Relaxed surfaces of RuB2 (Pmmn)

Miller indices refer to the conventional cell with roughly a = 2.9 Å, b = 4.6 Å, c = 4.0 Å. A slab's termination, or an adsorbate's site, needn't be the most stable one. Unless it was free, the lattice is the bulk crystal's, which may come from another functional.

A (001) slab (12 B and 6 Ru atoms), relaxed in r2SCAN:
18
Lattice="2.8679 0 0 0 4.6433 0 0 0 25.3017" pbc="T T F"
Ru 0.717 3.482 7.325
B 2.151 0.298 8.016
B 2.151 2.023 8.016
B 0.717 2.55 9.172
B 0.717 4.415 9.172
Ru 2.151 1.161 10.044
Ru 0.717 3.482 11.237
B 2.151 0.242 12.103
B 2.151 2.08 12.103
B 0.717 2.564 13.199
B 0.717 4.401 13.199
Ru 2.151 1.161 14.065
Ru 0.717 3.482 15.258
B 2.151 0.228 16.13
B 2.151 2.094 16.13
B 0.717 2.62 17.285
B 0.717 4.345 17.285
Ru 2.151 1.161 17.977

A (001) slab with B2 beyond the crystal's formula (26 B and 12 Ru atoms), relaxed in r2SCAN:
38
Lattice="2.8679 0 0 0 9.2865 0 0 0 27.651" pbc="T T F"
B 0.717 7.262 8.315
B 0.717 8.989 8.315
B 0.717 2.643 8.378
B 0.717 4.327 8.379
B 2.151 8.126 8.369
Ru 2.151 1.179 9.152
Ru 2.151 5.789 9.157
Ru 0.717 3.486 10.439
Ru 0.717 8.122 10.468
B 2.151 0.253 11.245
B 2.151 2.074 11.212
B 2.151 4.892 11.222
B 2.151 6.709 11.254
B 0.717 2.555 12.354
B 0.717 4.409 12.36
B 0.717 7.203 12.385
B 0.717 9.048 12.379
Ru 2.151 1.163 13.207
Ru 2.151 5.802 13.223
Ru 0.717 3.484 14.428
Ru 0.717 8.124 14.444
B 2.151 0.238 15.272
B 2.151 2.084 15.266
B 2.151 4.877 15.291
B 2.151 6.732 15.297
B 0.717 2.577 16.397
B 0.717 4.394 16.429
B 0.717 7.212 16.439
B 0.717 9.033 16.406
Ru 2.151 1.165 17.183
Ru 2.151 5.801 17.212
Ru 0.717 3.497 18.494
Ru 0.717 8.108 18.499
B 2.151 0.298 19.336
B 0.717 1.161 19.282
B 2.151 2.024 19.336
B 2.151 4.96 19.272
B 2.151 6.644 19.273

A (001) slab with Ru2 beyond the crystal's formula (24 B and 14 Ru atoms), relaxed in r2SCAN:
38
Lattice="2.8679 0 0 0 9.2865 0 0 0 27.7782" pbc="T T F"
Ru 2.151 1.162 7.511
Ru 0.717 3.427 8.54
Ru 0.717 8.18 8.539
B 2.151 4.956 9.221
B 2.151 6.653 9.222
B 2.151 0.26 9.298
B 2.151 2.06 9.3
B 0.717 2.586 10.42
B 0.717 4.453 10.373
B 0.717 7.155 10.373
B 0.717 9.021 10.421
Ru 2.151 1.158 11.28
Ru 2.151 5.806 11.304
Ru 0.717 3.493 12.473
Ru 0.717 8.116 12.474
B 2.151 0.243 13.346
B 2.151 2.084 13.338
B 2.151 4.884 13.337
B 2.151 6.719 13.345
B 0.717 2.568 14.433
B 0.717 4.402 14.441
B 0.717 7.202 14.44
B 0.717 9.044 14.432
Ru 2.151 1.17 15.304
Ru 2.151 5.794 15.305
Ru 0.717 3.481 16.474
Ru 0.717 8.128 16.498
B 2.151 0.265 17.358
B 2.151 2.132 17.406
B 2.151 4.833 17.406
B 2.151 6.701 17.358
B 0.717 7.226 18.478
B 0.717 9.026 18.48
B 0.717 2.634 18.557
B 0.717 4.33 18.557
Ru 2.151 1.107 19.239
Ru 2.151 5.859 19.239
Ru 0.717 8.124 20.267

A (001) slab with B8 beyond the crystal's formula (32 B and 12 Ru atoms), relaxed in r2SCAN:
44
Lattice="4.6433 0 0 0 5.7357 0 0 0 27.651" pbc="T T F"
B 3.587 5.708 7.095
B 0.432 0.681 7.161
B 2.099 0.681 7.161
B 1.266 2.111 7.503
B 2.761 2.156 8.181
B 4.414 2.155 8.182
B 2.684 4.958 8.345
B 4.491 4.958 8.344
Ru 1.266 3.541 9.147
Ru 1.266 0.617 9.271
Ru 3.588 2.124 10.447
Ru 3.588 5 10.428
B 0.355 3.552 11.224
B 2.177 3.552 11.224
B 0.359 0.693 11.266
B 2.174 0.693 11.265
B 2.66 2.126 12.351
B 4.515 2.126 12.351
B 2.662 4.986 12.369
B 4.514 4.986 12.369
Ru 1.266 0.688 13.234
Ru 1.266 3.552 13.221
Ru 3.588 2.121 14.413
Ru 3.588 4.989 14.435
B 0.337 0.686 15.288
B 2.196 0.687 15.288
B 0.342 3.558 15.294
B 2.191 3.558 15.294
B 2.68 2.13 16.385
B 4.496 2.13 16.385
B 2.677 4.985 16.427
B 4.499 4.985 16.427
Ru 1.266 0.7 17.224
Ru 1.267 3.557 17.203
Ru 3.588 2.053 18.379
Ru 3.589 4.978 18.505
B 0.364 0.657 19.307
B 2.171 0.657 19.308
B 0.441 3.593 19.469
B 2.093 3.592 19.468
B 3.588 3.547 20.148
B 2.754 2.117 20.489
B 4.423 2.118 20.489
B 1.267 1.408 20.556
